Relaxed structures from a DFT study of interstitial H near the interface of amorphous Al2O3 on amorphous InGaZn4O7

They can include metastable forms and reference structures, such as a clean host or a free molecule. Learned potentials proposed many of the starting structures, and made any amorphous part.

A periodic cell (Al52Ga11HIn11O155Zn44, charge -1), relaxed in r2SCAN:
274
Lattice="11 0 0 0 11 0 0 0 25.5228" pbc="T T T"
Al 3.628 1.351 0.01
O 5.552 3.875 0.136
Zn 3.596 4.415 0.083
Zn 0.558 1.341 0.205
O 8.566 7.725 0.158
Zn 5.055 8.604 0.33
Al 10.698 4.581 0.357
Zn 2.249 7.007 0.392
Ga 6.647 0.462 0.514
Zn 10.502 7.889 0.488
In 7.555 5.772 0.62
O 7.004 9.694 0.585
O 3.196 8.885 0.768
O 5.994 7.145 1.239
Zn 8.608 2.291 1.417
O 3.038 5.668 1.431
O 3.942 1.839 1.673
O 10.418 1.551 1.816
O 6.879 1.318 2.121
O 7.768 3.965 2.058
O 10.897 4.467 2.138
O 0.874 7.612 2.092
In 7.679 8.366 2.141
In 5.705 3.134 2.274
Zn 4.58 6.493 2.475
O 8.772 6.579 2.519
Zn 1.403 5.706 2.579
Zn 2.389 8.904 2.628
Zn 10.668 10.872 2.754
O 9.512 9.332 2.943
Ga 3.042 0.956 3.037
O 1.643 10.686 2.995
Zn 0.327 2.774 3.168
O 4.746 4.699 3.237
Zn 10.484 7.666 3.535
In 8.932 4.825 3.646
H 6.075 6.921 3.567
O 3.747 7.926 3.635
O 6.948 9.536 3.691
O 2.145 2.41 3.82
O 4.369 10.989 3.816
Zn 6.296 0.555 3.863
O 5.573 2.448 4.401
O 1.939 5.466 4.459
Zn 5.366 8.723 4.558
Ga 8.659 9.98 4.609
O 10.196 3.365 4.704
In 3.422 3.845 4.654
O 10.293 0.158 4.765
Zn 5.799 5.834 4.777
O 0.927 8.392 4.867
O 9.957 6.304 5.065
Zn 2.618 7.301 5.099
Zn 1.076 10.347 5.063
O 7.578 5.018 5.285
O 7.692 0.397 5.377
Zn 4.296 0.491 5.686
In 0.379 4.817 5.753
O 8.96 8.639 5.837
Zn 9.423 1.543 5.909
O 6.406 7.367 5.937
O 4.686 4.724 6.023
Ga 8.167 6.848 6.002
O 2.421 0.201 6.178
In 6.463 3.257 6.154
O 5.048 9.736 6.21
In 10.796 7.962 6.625
O 1.845 3.556 6.651
O 3.274 7.697 6.869
Zn 6.632 10.777 6.902
O 5.399 1.445 7.043
Zn 1.517 1.632 6.994
O 8.215 2.476 7.137
O 0.606 6.143 7.439
Zn 5.371 8.201 7.405
Zn 2.831 9.578 7.397
O 10.712 1.461 7.594
O 0.83 9.393 7.643
O 8.829 6.896 7.803
Zn 4.683 5.164 7.907
O 6.232 4.036 8.189
Zn 2.345 6.796 8.265
Zn 9.703 2.869 8.525
Ga 1.984 3.818 8.51
O 6.75 9.619 8.462
Zn 4.238 1.164 8.562
Zn 0.071 10.834 8.644
Zn 6.979 2.336 8.75
O 5.571 6.732 8.655
O 2.569 2.1 8.892
Zn 7.267 5.613 8.894
Zn 10.249 5.732 8.939
O 3.869 10.275 8.929
O 3.135 5.093 9.115
In 8.356 8.507 9.16
O 8.786 4.481 9.344
O 0.399 3.988 9.405
O 9.523 10.14 9.705
O 5.689 1.396 9.931
O 2.451 7.664 9.934
O 8.557 2.044 10.057
Zn 5.701 10.247 10.106
O 10.472 7.119 10.287
O 1.178 10.969 10.274
O 7.544 7.097 10.463
Zn 5.532 7.292 10.474
In 2.855 9.603 10.688
Ga 8.572 0.383 10.82
In 2.156 1.702 10.976
Ga 8.429 3.679 11.089
Ga 1.108 7.25 11.085
Zn 3.484 5.124 11.178
O 6.609 3.914 11.343
O 4.779 8.867 11.299
Ga 5.417 2.483 11.375
Zn 0.415 4.4 11.356
Zn 10.794 9.981 11.406
O 7.184 10.387 11.37
O 3.718 3.199 11.537
Zn 9.009 6.947 11.741
O 3.493 0.318 11.814
O 9.613 4.925 11.842
O 4.931 6.132 11.995
O 1.714 5.749 12.068
O 1.202 8.813 12.053
O 9.792 0.429 12.184
O 0.737 2.669 12.163
O 9.409 8.65 12.663
Zn 6.485 5.305 12.772
O 8.457 2.639 12.873
Zn 4.734 7.845 13.01
Zn 7.748 9.579 13.02
O 5.639 1.63 13.121
Ga 10.191 1.99 13.124
Al 4.129 0.533 13.413
O 8.013 6.23 13.614
Zn 0.024 8.586 13.693
Zn 9.675 5.277 13.787
O 3.004 7.532 13.886
Zn 4.31 3.269 14.018
Al 2.009 6.062 14.013
Ga 7.115 2.419 14.102
Zn 1.581 2.686 14.136
O 6.351 8.324 14.11
O 2.727 4.422 14.233
O 0.225 6.668 14.228
O 3.202 1.659 14.296
O 6.189 4.069 14.327
O 4.233 9.984 14.336
O 0.206 1.251 14.418
O 10.529 3.726 14.392
O 7.215 10.643 14.6
O 1.245 9.628 14.838
Al 2.862 8.922 14.944
Al 7.582 7.311 14.968
Al 5.796 9.763 15.251
Al 0.372 0.001 15.553
O 7.805 1.893 15.755
O 9.052 7.819 15.846
O 9.719 10.417 15.948
Al 8.137 0.186 15.968
Al 5.896 4.773 16.043
O 4.35 5.694 15.999
O 1.829 6.008 15.989
O 4.589 3.246 16.141
Al 10.76 3.766 16.109
Al 2.971 4.426 16.136
Al 0.193 6.708 16.053
O 6.824 6.372 16.227
O 1.494 3.249 16.256
O 5.33 0.161 16.549
O 10.109 5.413 16.586
O 3.191 8.418 16.591
O 6.377 8.905 16.697
O 7.397 4.152 16.971
Al 9.738 8.964 16.966
O 0.903 0.526 17.065
Al 4.833 1.784 17.09
O 0.339 8.191 17.067
O 9.852 2.853 17.242
Al 3.503 6.49 17.393
Al 1.616 1.992 17.528
Al 7.958 2.529 17.52
Al 8.541 5.375 17.525
O 7.742 0.026 17.716
Al 6.419 7.46 17.789
Al 1.928 8.656 17.834
O 3.285 1.529 17.931
O 3.069 4.722 17.923
Al 6.085 10.253 17.976
O 6.162 2.333 18.19
O 5.02 6.558 18.424
O 7.779 6.603 18.562
O 2.417 7.193 18.621
O 9.483 9.435 18.663
O 2.228 10.039 18.843
O 1.092 2.936 18.922
O 8.776 1.908 19.101
Al 10.195 3.074 19.102
O 9.172 4.579 19.079
O 5.983 8.822 19.07
Al 8.944 0.145 19.238
O 5.097 0.138 19.323
Al 3.337 0.348 19.256
Al 2.508 4.183 19.479
Al 5.736 3.091 19.708
O 6.453 4.685 20.038
O 3.936 3.095 20.085
O 1.132 5.29 20.067
Al 8.189 5.622 20.143
Al 5.192 5.926 20.065
O 0.735 8.414 20.144
Al 10.007 8.508 20.059
O 10.681 0.258 20.255
Al 2.028 6.956 20.332
Al 1.186 10.147 20.428
O 9.342 6.996 20.452
O 7.76 10.798 20.548
O 3.57 5.574 20.624
Al 5.043 8.639 20.561
O 2.452 0.423 20.797
Al 6.114 0.345 20.871
O 10.528 3.029 20.94
O 3.314 8.33 20.969
O 5.899 2.069 21.138
O 5.862 7.151 21.171
Al 0.574 4.356 21.426
O 9.527 9.186 21.639
O 5.294 9.983 21.649
Al 10.748 1.429 21.672
Al 4.241 2.63 21.835
O 2.199 3.756 22.035
O 8.395 5.533 22.004
O 1.84 6.639 22.136
Al 9.041 7.286 22.182
Al 8.406 10.469 22.225
O 0.943 10.079 22.369
O 9.241 1.112 22.522
Al 3.292 5.333 22.507
Al 2.347 0.324 22.597
Al 2.983 8.065 22.747
O 3.96 1.151 22.774
O 4.718 4.081 22.784
O 1.07 1.63 22.929
O 6.837 0.32 22.968
O 10.796 4.805 22.964
O 7.643 7.932 22.99
O 4.222 6.825 23.149
Al 5.988 7.205 23.064
Al 8.961 4.568 23.333
O 10.447 7.486 23.262
O 7.567 3.358 23.373
Al 10.613 9.301 23.39
Al 5.074 10.551 23.38
O 3.263 9.838 23.471
Al 7.906 1.643 23.551
Al 0.832 6.355 23.669
Al 1.663 3.279 23.783
O 8.957 9.937 23.896
Al 6.045 4.193 23.968
O 2.285 5.094 24.081
O 6.571 5.846 24.134
O 5.763 8.867 24.065
O 1.945 7.866 24.222
Al 7.705 8.863 24.564
O 3.054 2.768 24.755
Al 2.111 9.575 24.998
O 5.058 0.403 25.067
O 0.417 3.166 25.111
O 9.09 4.704 25.116
O 0.291 9.525 25.098
O 8.012 1.452 25.274
O 2.168 0.342 25.422
O 0.348 6.149 25.428

A periodic cell (Al52Ga11HIn11O155Zn44, charge -1), relaxed in r2SCAN:
274
Lattice="11 0 0 0 11 0 0 0 25.5228" pbc="T T T"
Al 3.624 1.382 0.025
Zn 3.57 4.428 0.019
O 8.452 7.694 0.07
Zn 0.552 1.353 0.172
O 5.531 3.921 0.159
Al 10.666 4.639 0.363
Zn 10.388 8.098 0.422
Zn 5.103 8.628 0.395
Ga 6.631 0.483 0.514
Zn 2.133 7.039 0.504
O 6.973 9.713 0.583
In 7.517 5.808 0.652
O 3.231 8.903 0.794
Zn 8.62 2.27 1.407
O 3.001 5.592 1.414
O 5.997 7.208 1.449
O 3.969 1.881 1.685
O 10.429 1.55 1.812
O 7.763 3.918 2.049
O 6.87 1.324 2.128
In 7.841 8.452 2.109
O 9.874 9.156 2.071
O 10.867 4.464 2.155
In 5.715 3.169 2.281
O 1.148 7.515 2.28
Zn 4.463 6.483 2.366
O 8.627 6.514 2.487
Zn 1.428 5.605 2.646
Zn 10.616 10.8 2.644
Zn 2.53 8.928 2.668
Ga 3.079 0.942 3.021
O 1.675 10.673 3.02
Zn 0.341 2.721 3.16
O 4.859 4.842 3.32
Zn 10.603 7.862 3.448
In 8.996 4.777 3.56
O 3.897 7.865 3.682
O 7.108 9.579 3.691
O 2.173 2.397 3.799
O 4.412 10.929 3.78
Zn 6.354 0.57 3.871
O 5.464 2.463 4.37
H 9.241 8.474 4.382
Zn 5.421 8.865 4.411
O 1.976 5.42 4.517
O 10.198 0.039 4.647
O 10.222 3.329 4.699
In 3.446 3.786 4.697
Zn 5.756 5.717 4.802
O 0.928 8.39 4.935
Ga 8.636 9.868 5.011
Zn 1.044 10.368 4.987
O 9.895 6.271 5.122
Zn 2.621 7.285 5.086
O 7.55 4.792 5.193
O 7.648 0.417 5.442
O 6.55 7.29 5.563
Zn 4.244 0.376 5.676
In 0.379 4.785 5.778
Zn 9.414 1.514 5.905
Ga 8.156 6.436 5.963
O 4.673 4.653 6.09
O 5.173 9.69 6.141
O 2.375 0.129 6.17
In 6.417 3.149 6.193
In 10.759 7.959 6.65
O 1.836 3.506 6.654
O 3.299 7.69 6.845
O 9.03 9.155 6.751
O 5.284 1.429 6.984
Zn 6.595 10.851 6.999
Zn 1.541 1.576 7.063
O 8.198 2.43 7.173
Zn 5.335 8.135 7.244
O 0.599 6.13 7.433
O 10.697 1.385 7.548
Zn 2.768 9.544 7.452
O 8.716 6.658 7.708
O 0.873 9.237 7.815
Zn 4.686 5.128 7.971
O 6.25 4.034 8.203
Zn 2.322 6.826 8.259
Ga 1.986 3.81 8.507
O 5.6 6.759 8.529
O 6.64 9.699 8.52
Zn 4.237 1.164 8.586
Zn 9.736 2.797 8.556
Zn 0.013 10.745 8.626
Zn 7.043 2.397 8.845
In 8.346 8.584 8.787
O 2.556 2.088 8.885
Zn 7.308 5.619 8.889
Zn 10.245 5.669 8.932
O 3.828 10.291 8.904
O 3.116 5.1 9.108
O 0.396 3.939 9.401
O 8.788 4.419 9.364
O 9.474 10.107 9.733
O 5.687 1.431 9.919
O 2.534 7.629 9.954
O 8.601 2.019 10.102
O 10.545 7.065 10.232
Zn 5.715 10.284 10.177
O 7.604 7.21 10.273
O 1.155 10.971 10.259
Zn 5.593 7.359 10.374
In 2.847 9.609 10.666
Ga 8.566 0.349 10.856
In 2.13 1.698 10.975
Ga 8.443 3.669 11.123
Ga 1.15 7.232 11.066
Zn 3.498 5.148 11.178
O 4.786 8.877 11.268
Ga 5.396 2.494 11.383
O 6.616 3.902 11.352
Zn 0.4 4.414 11.362
Zn 10.775 9.941 11.363
O 3.696 3.212 11.501
O 7.114 10.532 11.504
Zn 9.017 7.011 11.594
O 3.499 0.329 11.793
O 9.599 4.969 11.826
O 4.984 6.17 11.902
O 1.203 8.802 12.024
O 1.725 5.74 12.074
O 9.807 0.393 12.209
O 0.711 2.674 12.155
O 9.401 8.64 12.633
Zn 6.486 5.322 12.761
O 8.469 2.65 12.892
Zn 4.742 7.851 12.967
Zn 7.755 9.582 13.037
O 5.607 1.671 13.142
Ga 10.187 1.965 13.113
Al 4.104 0.551 13.407
O 7.992 6.255 13.602
Zn 0.018 8.603 13.669
Zn 9.669 5.337 13.762
O 3.017 7.543 13.872
Zn 4.299 3.268 14.038
Al 2.01 6.08 14.015
Ga 7.107 2.444 14.106
Zn 1.549 2.74 14.136
O 6.332 8.342 14.107
O 2.731 4.444 14.241
O 0.234 6.702 14.23
O 3.152 1.675 14.266
O 6.184 4.096 14.328
O 4.22 10.009 14.331
O 10.552 3.801 14.385
O 0.172 1.308 14.462
O 7.209 10.655 14.616
O 1.237 9.657 14.812
Al 2.854 8.939 14.928
Al 7.566 7.327 14.958
Al 5.782 9.782 15.248
Al 0.368 0.023 15.554
O 7.79 1.917 15.761
O 9.03 7.851 15.836
Al 8.128 0.21 15.975
Al 5.891 4.8 16.041
O 4.341 5.709 16.008
O 1.829 6.032 15.997
O 9.713 10.446 15.956
O 4.574 3.26 16.135
Al 10.747 3.804 16.105
Al 2.963 4.442 16.144
Al 0.193 6.732 16.053
O 6.814 6.398 16.23
O 1.481 3.279 16.265
O 5.308 0.185 16.551
O 10.101 5.452 16.601
O 3.17 8.439 16.581
O 6.345 8.925 16.701
O 7.385 4.182 16.974
Al 9.722 8.986 16.961
O 0.907 0.542 17.068
Al 4.821 1.806 17.094
O 0.327 8.22 17.059
O 9.838 2.891 17.242
Al 3.481 6.51 17.391
Al 1.596 2.02 17.532
Al 7.946 2.56 17.52
Al 8.527 5.408 17.53
O 7.723 0.045 17.72
Al 6.396 7.483 17.79
Al 1.916 8.68 17.829
O 3.271 1.567 17.934
O 3.055 4.741 17.934
Al 6.064 10.273 17.974
O 6.146 2.362 18.192
O 4.997 6.58 18.425
O 7.758 6.631 18.57
O 2.404 7.218 18.624
O 9.463 9.455 18.659
O 2.227 10.059 18.841
O 1.071 2.962 18.93
O 8.76 1.934 19.096
Al 10.176 3.105 19.105
O 9.148 4.606 19.089
O 5.954 8.848 19.074
Al 8.924 0.169 19.234
Al 3.322 0.381 19.248
O 5.08 0.169 19.324
Al 2.481 4.21 19.49
Al 5.72 3.114 19.71
O 6.428 4.71 20.046
O 3.921 3.124 20.102
O 1.102 5.325 20.074
Al 8.16 5.65 20.149
Al 5.157 5.943 20.063
O 0.714 8.441 20.123
Al 9.988 8.528 20.053
O 10.66 0.294 20.24
Al 2.001 6.99 20.338
Al 1.169 10.179 20.406
O 9.32 7.02 20.463
O 7.738 10.819 20.547
O 3.535 5.596 20.632
Al 5.01 8.659 20.562
O 2.429 0.473 20.777
Al 6.091 0.363 20.868
O 10.504 3.064 20.951
O 3.284 8.355 20.984
O 5.891 2.091 21.142
O 5.822 7.167 21.166
Al 0.536 4.404 21.439
O 9.526 9.226 21.632
Al 10.724 1.456 21.665
O 5.269 10.001 21.653
Al 4.242 2.647 21.841
O 2.154 3.792 22.045
O 8.361 5.565 22.022
O 1.803 6.675 22.154
Al 9.016 7.314 22.189
Al 8.376 10.485 22.222
O 0.943 10.102 22.313
O 9.217 1.132 22.518
Al 3.249 5.356 22.511
Al 2.329 0.346 22.571
O 3.944 1.165 22.764
O 4.687 4.099 22.808
Al 2.953 8.082 22.767
O 1.043 1.64 22.945
O 7.592 7.99 22.927
O 6.814 0.337 22.971
O 10.762 4.845 22.986
O 4.192 6.835 23.146
Al 5.952 7.228 23.053
O 10.428 7.531 23.263
Al 10.604 9.351 23.331
O 7.537 3.386 23.385
Al 8.935 4.6 23.351
Al 5.048 10.575 23.382
Al 7.881 1.666 23.545
O 3.234 9.868 23.482
Al 0.808 6.408 23.708
Al 1.623 3.303 23.784
O 8.931 9.947 23.889
Al 6.025 4.231 23.981
O 2.233 5.117 24.097
O 5.726 8.874 24.082
O 6.524 5.892 24.16
O 1.955 7.871 24.274
Al 7.649 8.884 24.525
O 3.023 2.769 24.74
O 0.319 9.622 24.996
Al 2.132 9.599 25.016
O 5.046 0.438 25.064
O 0.395 3.208 25.131
O 9.056 4.725 25.131
O 7.995 1.464 25.267
O 2.186 0.355 25.516
O 0.269 6.253 25.482

A periodic cell (Al52Ga11HIn11O155Zn44, net moment 1 μB), relaxed in r2SCAN:
274
Lattice="11 0 0 0 11 0 0 0 25.5228" pbc="T T T"
O 2.192 0.352 0.024
Al 3.627 1.383 0.033
Zn 3.579 4.437 0.014
Zn 0.555 1.355 0.149
O 8.448 7.696 0.066
O 5.545 3.94 0.168
Al 10.67 4.646 0.372
Zn 10.379 8.097 0.366
Zn 5.107 8.628 0.387
Ga 6.635 0.486 0.513
Zn 2.145 7.04 0.501
In 7.509 5.8 0.645
O 6.978 9.716 0.592
O 3.237 8.898 0.799
Zn 8.629 2.268 1.409
O 3.009 5.596 1.42
O 6.003 7.214 1.453
O 3.98 1.883 1.696
O 10.441 1.55 1.812
O 6.877 1.318 2.136
O 7.772 3.913 2.061
In 7.852 8.443 2.088
O 9.901 9.153 2.055
O 10.873 4.472 2.17
In 5.723 3.169 2.276
O 1.186 7.516 2.31
Zn 4.476 6.478 2.363
O 8.622 6.514 2.489
Zn 10.651 10.805 2.626
Zn 1.444 5.599 2.652
Zn 2.583 8.935 2.675
Ga 3.089 0.942 3.025
O 1.693 10.663 3.04
Zn 0.346 2.726 3.155
O 4.866 4.838 3.325
Zn 10.664 7.91 3.426
In 8.995 4.786 3.567
O 3.936 7.861 3.699
O 7.177 9.558 3.717
O 2.174 2.392 3.808
O 4.428 10.922 3.785
Zn 6.354 0.582 3.875
H 9.357 8.499 4.334
O 5.463 2.46 4.378
Zn 5.478 8.828 4.434
O 1.988 5.427 4.531
O 10.21 0.032 4.64
O 10.219 3.323 4.711
In 3.451 3.784 4.692
Zn 5.759 5.716 4.804
O 0.959 8.38 4.94
Ga 8.648 9.902 4.998
Zn 1.058 10.365 5.001
O 9.89 6.281 5.15
Zn 2.656 7.286 5.092
O 7.553 4.803 5.206
O 7.664 0.445 5.443
O 6.536 7.29 5.581
Zn 4.254 0.374 5.679
In 0.383 4.787 5.78
Zn 9.421 1.565 5.886
Ga 8.149 6.45 5.983
O 4.676 4.647 6.094
O 5.206 9.701 6.135
O 2.389 0.134 6.18
In 6.415 3.155 6.189
In 10.759 7.941 6.633
O 1.837 3.511 6.659
O 8.979 9.07 6.673
O 3.317 7.729 6.865
O 5.292 1.426 6.998
Zn 1.535 1.585 7.049
Zn 6.616 10.868 7.002
O 8.182 2.436 7.181
Zn 5.341 8.191 7.294
O 0.607 6.136 7.436
O 10.685 1.402 7.528
Zn 2.733 9.562 7.486
O 8.702 6.645 7.736
O 0.83 9.283 7.76
Zn 4.672 5.119 7.969
O 6.249 4.046 8.217
Zn 2.332 6.809 8.253
Ga 1.979 3.804 8.514
O 5.589 6.758 8.522
O 6.612 9.635 8.488
Zn 4.226 1.173 8.594
Zn 9.731 2.804 8.56
Zn 10.999 10.774 8.629
Zn 7.034 2.399 8.85
In 8.351 8.553 8.803
O 2.537 2.076 8.883
Zn 7.293 5.608 8.915
Zn 10.239 5.668 8.94
O 3.834 10.286 8.919
O 3.11 5.098 9.108
O 0.382 3.944 9.394
O 8.775 4.42 9.371
O 9.451 10.112 9.698
O 5.686 1.421 9.917
O 2.495 7.65 9.93
O 8.591 2.018 10.094
O 10.512 7.083 10.224
Zn 5.69 10.262 10.159
O 7.58 7.183 10.279
O 1.139 10.962 10.255
Zn 5.568 7.331 10.385
In 2.829 9.602 10.692
Ga 8.55 0.348 10.844
In 2.118 1.689 10.983
Ga 8.431 3.66 11.136
Ga 1.125 7.232 11.056
Zn 3.481 5.131 11.202
O 6.601 3.903 11.341
O 4.776 8.862 11.263
Ga 5.387 2.487 11.385
Zn 0.392 4.406 11.367
Zn 10.75 9.934 11.366
O 3.684 3.197 11.472
O 7.105 10.489 11.459
Zn 8.994 6.996 11.614
O 3.494 0.319 11.791
O 9.592 4.962 11.826
O 4.97 6.162 11.906
O 1.187 8.799 12.019
O 0.697 2.667 12.148
O 1.712 5.741 12.057
O 9.786 0.394 12.196
O 9.394 8.652 12.612
Zn 6.477 5.312 12.767
O 8.451 2.638 12.881
Zn 4.74 7.845 12.983
Zn 7.744 9.583 13.033
O 5.605 1.66 13.132
Ga 10.175 1.965 13.117
Al 4.102 0.544 13.406
O 7.992 6.261 13.585
Zn 0.004 8.598 13.672
Zn 9.663 5.325 13.768
O 3.007 7.541 13.862
Al 1.998 6.078 14.018
Ga 7.099 2.436 14.109
Zn 1.543 2.729 14.141
Zn 4.297 3.263 14.063
O 6.336 8.345 14.099
O 2.723 4.439 14.226
O 0.216 6.695 14.213
O 3.151 1.673 14.257
O 6.18 4.092 14.326
O 4.218 10 14.328
O 0.179 1.283 14.438
O 10.526 3.773 14.38
O 7.204 10.663 14.603
O 1.23 9.645 14.81
Al 2.849 8.931 14.93
Al 7.567 7.326 14.956
Al 5.781 9.786 15.249
Al 0.363 0.013 15.551
O 7.789 1.917 15.757
O 9.044 7.843 15.821
O 9.706 10.439 15.948
Al 8.125 0.209 15.971
Al 5.885 4.801 16.046
O 4.331 5.709 16.001
O 1.808 6.026 15.975
Al 0.172 6.734 16.043
O 4.571 3.26 16.137
Al 10.736 3.795 16.103
Al 2.947 4.45 16.14
O 6.805 6.4 16.22
O 1.473 3.275 16.255
O 5.309 0.184 16.546
O 10.091 5.442 16.587
O 3.168 8.43 16.58
O 6.366 8.929 16.695
O 7.381 4.18 16.976
Al 9.719 8.982 16.961
O 0.9 0.543 17.061
Al 4.819 1.806 17.098
O 0.323 8.215 17.059
O 9.832 2.885 17.244
Al 3.49 6.512 17.397
Al 1.592 2.018 17.529
Al 7.941 2.555 17.524
Al 8.532 5.396 17.537
O 7.723 0.056 17.718
Al 6.401 7.483 17.787
Al 1.913 8.675 17.832
O 3.267 1.567 17.931
O 3.046 4.747 17.926
Al 6.067 10.275 17.972
O 6.143 2.363 18.194
O 5.007 6.571 18.42
O 7.766 6.63 18.562
O 2.41 7.218 18.627
O 9.458 9.456 18.657
O 2.225 10.06 18.836
O 1.069 2.964 18.925
O 8.756 1.938 19.106
Al 10.176 3.103 19.11
O 9.155 4.608 19.094
O 5.948 8.846 19.066
Al 8.926 0.173 19.237
Al 3.321 0.38 19.244
O 5.08 0.169 19.317
Al 2.479 4.211 19.484
Al 5.721 3.119 19.713
O 3.921 3.132 20.1
O 6.434 4.714 20.051
O 1.107 5.324 20.08
Al 5.161 5.946 20.065
O 0.714 8.441 20.12
Al 9.987 8.531 20.052
O 10.661 0.295 20.241
Al 8.164 5.652 20.152
Al 2.005 6.991 20.34
Al 1.171 10.18 20.402
O 9.316 7.026 20.466
O 7.737 10.818 20.548
O 3.539 5.603 20.635
Al 5.009 8.666 20.561
O 2.43 0.478 20.775
Al 6.089 0.367 20.859
O 10.511 3.063 20.956
O 3.283 8.362 20.987
O 5.887 2.093 21.143
O 5.823 7.174 21.165
Al 0.542 4.402 21.444
O 9.532 9.23 21.636
Al 10.727 1.454 21.669
O 5.27 10.009 21.652
Al 4.237 2.654 21.841
O 8.369 5.566 22.028
O 2.161 3.791 22.056
O 1.806 6.679 22.158
Al 9.018 7.315 22.192
Al 8.374 10.488 22.222
O 0.949 10.104 22.31
O 9.22 1.131 22.521
Al 3.254 5.362 22.513
Al 2.333 0.348 22.568
O 3.943 1.171 22.77
O 4.689 4.103 22.813
Al 2.954 8.089 22.768
O 7.593 7.994 22.925
O 6.816 0.34 22.981
O 1.044 1.639 22.96
O 10.772 4.847 22.994
Al 5.953 7.233 23.048
O 4.194 6.843 23.151
O 10.428 7.536 23.276
Al 10.605 9.36 23.32
O 7.544 3.389 23.392
Al 8.944 4.6 23.354
Al 5.05 10.587 23.38
Al 7.886 1.668 23.548
O 3.236 9.875 23.489
Al 0.813 6.411 23.709
Al 1.627 3.308 23.791
O 8.933 9.95 23.892
Al 6.032 4.235 23.977
O 2.24 5.123 24.106
O 5.731 8.882 24.083
O 6.526 5.898 24.16
O 1.955 7.878 24.28
Al 7.645 8.891 24.518
O 3.024 2.773 24.755
O 0.32 9.636 24.992
Al 2.136 9.605 25.019
O 5.049 0.442 25.071
O 0.398 3.216 25.141
O 9.062 4.733 25.138
O 8 1.468 25.273
O 0.277 6.262 25.495
